Relaxed structures: MgHgO2

In MgHgO2, one Mg atom in 13 was replaced by Ca, Cu or In. All runs used one cell of 52 atoms, in which the atoms and the lattice relaxed.

MgHgO2 (R-3m), relaxed in r2SCAN:
{"group": "R-3m", "cell": {"a": 3.199, "c": 18.042}, "sites": [["Hg", "3b", 0, 0, 0.5], ["Mg", "3a", 0, 0, 0], ["O", "6c", 0, 0, 0.3905]]}

MgHgO2 (R-3m), relaxed in r2SCAN+rVV10:
{"group": "R-3m", "cell": {"a": 3.178, "c": 18.023}, "sites": [["Hg", "3b", 0, 0, 0.5], ["Mg", "3a", 0, 0, 0], ["O", "6c", 0, 0, 0.3905]]}

Ca substituting for Mg in MgHgO2 (R-3m), 1 in 13, relaxed in r2SCAN:
{"group": "R-3", "cell": {"a": 11.636, "c": 18.087}, "sites": [["Ca", "3a", 0, 0, 0], ["Hg", "3b", 0, 0, 0.5], ["Hg", "18f", 0.0254, 0.4371, 0.1665], ["Hg", "18f", 0.0519, 0.8687, 0.831], ["Mg", "18f", 0.02, 0.4312, 0.6671], ["Mg", "18f", 0.05, 0.8711, 0.334], ["O", "6c", 0, 0, 0.391], ["O", "18f", 0.025, 0.4358, 0.2759], ["O", "18f", 0.0256, 0.4389, 0.0572], ["O", "18f", 0.0487, 0.8727, 0.722], ["O", "18f", 0.0566, 0.8602, 0.94]]}

Ca substituting for Mg in MgHgO2 (R-3m), 1 in 13, relaxed in PBEsol:
{"group": "R-3", "cell": {"a": 11.636, "c": 18.019}, "sites": [["Ca", "3a", 0, 0, 0], ["Hg", "3b", 0, 0, 0.5], ["Hg", "18f", 0.0254, 0.5883, 0.1666], ["Hg", "18f", 0.0519, 0.1832, 0.8311], ["Mg", "18f", 0.0203, 0.5889, 0.6671], ["Mg", "18f", 0.05, 0.1789, 0.3339], ["O", "6c", 0, 0, 0.3909], ["O", "18f", 0.0249, 0.5891, 0.2761], ["O", "18f", 0.0256, 0.5867, 0.0571], ["O", "18f", 0.0487, 0.1761, 0.7221], ["O", "18f", 0.0563, 0.1956, 0.9402]]}

Ca substituting for Mg in MgHgO2 (R-3m), 1 in 13, relaxed in r2SCAN+rVV10:
{"group": "R-3", "cell": {"a": 11.557, "c": 18.068}, "sites": [["Ca", "3a", 0, 0, 0], ["Hg", "3b", 0, 0, 0.5], ["Hg", "18f", 0.0254, 0.4371, 0.1665], ["Hg", "18f", 0.0518, 0.8689, 0.831], ["Mg", "18f", 0.0201, 0.4312, 0.6671], ["Mg", "18f", 0.0499, 0.871, 0.334], ["O", "6c", 0, 0, 0.391], ["O", "18f", 0.0249, 0.4358, 0.2759], ["O", "18f", 0.0256, 0.439, 0.0573], ["O", "18f", 0.0486, 0.8728, 0.722], ["O", "18f", 0.0567, 0.8601, 0.9399]]}

Ca substituting for Mg in MgHgO2 (R-3m), 1 in 13, relaxed in HSE06:
{"group": "R-3", "cell": {"a": 11.705, "c": 18.023}, "sites": [["Ca", "3a", 0, 0, 0], ["Hg", "3b", 0, 0, 0.5], ["Hg", "18f", 0.0256, 0.4371, 0.1665], ["Hg", "18f", 0.0519, 0.8686, 0.831], ["Mg", "18f", 0.0199, 0.4311, 0.6672], ["Mg", "18f", 0.0501, 0.8713, 0.334], ["O", "6c", 0, 0, 0.3913], ["O", "18f", 0.0252, 0.4358, 0.2755], ["O", "18f", 0.0257, 0.4388, 0.0576], ["O", "18f", 0.0488, 0.8727, 0.7223], ["O", "18f", 0.0563, 0.8605, 0.9396]]}

Cu substituting for Mg in MgHgO2 (R-3m), 1 in 13, spin-polarized, relaxed in r2SCAN:
{"group": "R-3", "cell": {"a": 11.519, "c": 18.054}, "sites": [["Cu", "3a", 0, 0, 0], ["Hg", "3b", 0, 0, 0.5], ["Hg", "18f", 0.0253, 0.4356, 0.1667], ["Hg", "18f", 0.0514, 0.8721, 0.8333], ["Mg", "18f", 0.026, 0.4362, 0.6667], ["Mg", "18f", 0.0514, 0.8719, 0.3334], ["O", "6c", 0, 0, 0.3905], ["O", "18f", 0.0254, 0.4357, 0.2763], ["O", "18f", 0.0255, 0.4356, 0.0572], ["O", "18f", 0.0509, 0.8726, 0.943], ["O", "18f", 0.0515, 0.8719, 0.7236]]}

Cu substituting for Mg in MgHgO2 (R-3m), 1 in 13, spin-polarized, relaxed in PBEsol:
{"group": "R-3", "cell": {"a": 11.516, "c": 17.993}, "sites": [["Cu", "3a", 0, 0, 0], ["Hg", "3b", 0, 0, 0.5], ["Hg", "18f", 0.0253, 0.4354, 0.1668], ["Hg", "18f", 0.0514, 0.8722, 0.8333], ["Mg", "18f", 0.0263, 0.4365, 0.6667], ["Mg", "18f", 0.0515, 0.8719, 0.3334], ["O", "6c", 0, 0, 0.3905], ["O", "18f", 0.0253, 0.4357, 0.2764], ["O", "18f", 0.0255, 0.4354, 0.0572], ["O", "18f", 0.0506, 0.8733, 0.9432], ["O", "18f", 0.0516, 0.8718, 0.7235]]}

Cu substituting for Mg in MgHgO2 (R-3m), 1 in 13, spin-polarized, relaxed in r2SCAN+rVV10:
{"group": "R-3", "cell": {"a": 11.441, "c": 18.036}, "sites": [["Cu", "3a", 0, 0, 0], ["Hg", "3b", 0, 0, 0.5], ["Hg", "18f", 0.0253, 0.5897, 0.1667], ["Hg", "18f", 0.0514, 0.1794, 0.8332], ["Mg", "18f", 0.026, 0.5898, 0.6667], ["Mg", "18f", 0.0514, 0.1795, 0.3334], ["O", "6c", 0, 0, 0.3906], ["O", "18f", 0.0253, 0.5896, 0.2762], ["O", "18f", 0.0255, 0.59, 0.0573], ["O", "18f", 0.0509, 0.1781, 0.943], ["O", "18f", 0.0515, 0.1797, 0.7236]]}

In substituting for Mg in MgHgO2 (R-3m), 1 in 13, relaxed in r2SCAN:
{"group": "R-3", "cell": {"a": 11.551, "c": 18.137}, "sites": [["Hg", "3b", 0, 0, 0.5], ["Hg", "18f", 0.0252, 0.4363, 0.1669], ["Hg", "18f", 0.0516, 0.8709, 0.8315], ["In", "3a", 0, 0, 0], ["Mg", "18f", 0.0205, 0.4314, 0.6672], ["Mg", "18f", 0.0507, 0.8714, 0.3342], ["O", "6c", 0, 0, 0.3907], ["O", "18f", 0.0241, 0.4356, 0.2765], ["O", "18f", 0.025, 0.4369, 0.0574], ["O", "18f", 0.0505, 0.8722, 0.7226], ["O", "18f", 0.053, 0.8686, 0.9419]]}

In substituting for Mg in MgHgO2 (R-3m), 1 in 13, relaxed in PBEsol:
{"group": "R-3", "cell": {"a": 11.552, "c": 18.076}, "sites": [["Hg", "3b", 0, 0, 0.5], ["Hg", "18f", 0.0251, 0.5888, 0.1669], ["Hg", "18f", 0.0517, 0.1808, 0.8315], ["In", "3a", 0, 0, 0], ["Mg", "18f", 0.0206, 0.5891, 0.6672], ["Mg", "18f", 0.0507, 0.1794, 0.3343], ["O", "6c", 0, 0, 0.3906], ["O", "18f", 0.0241, 0.5885, 0.2765], ["O", "18f", 0.025, 0.5881, 0.0574], ["O", "18f", 0.0505, 0.1783, 0.7225], ["O", "18f", 0.0531, 0.1847, 0.9419]]}

In substituting for Mg in MgHgO2 (R-3m), 1 in 13, relaxed in r2SCAN+rVV10:
{"group": "R-3", "cell": {"a": 11.475, "c": 18.119}, "sites": [["Hg", "3b", 0, 0, 0.5], ["Hg", "18f", 0.0252, 0.5888, 0.1669], ["Hg", "18f", 0.0516, 0.1807, 0.8315], ["In", "3a", 0, 0, 0], ["Mg", "18f", 0.0205, 0.5891, 0.6672], ["Mg", "18f", 0.0507, 0.1794, 0.3342], ["O", "6c", 0, 0, 0.3907], ["O", "18f", 0.024, 0.5884, 0.2764], ["O", "18f", 0.025, 0.588, 0.0575], ["O", "18f", 0.0505, 0.1783, 0.7226], ["O", "18f", 0.0532, 0.1849, 0.9418]]}

In substituting for Mg in MgHgO2 (R-3m), 1 in 13, relaxed in HSE06:
{"group": "R-3", "cell": {"a": 11.62, "c": 18.084}, "sites": [["Hg", "3b", 0, 0, 0.5], ["Hg", "18f", 0.0251, 0.589, 0.167], ["Hg", "18f", 0.0516, 0.1806, 0.8315], ["In", "3a", 0, 0, 0], ["Mg", "18f", 0.0204, 0.589, 0.6672], ["Mg", "18f", 0.0508, 0.1793, 0.3342], ["O", "6c", 0, 0, 0.3911], ["O", "18f", 0.0242, 0.5887, 0.2762], ["O", "18f", 0.0251, 0.5883, 0.0578], ["O", "18f", 0.0506, 0.1786, 0.7228], ["O", "18f", 0.0526, 0.1833, 0.9416]]}
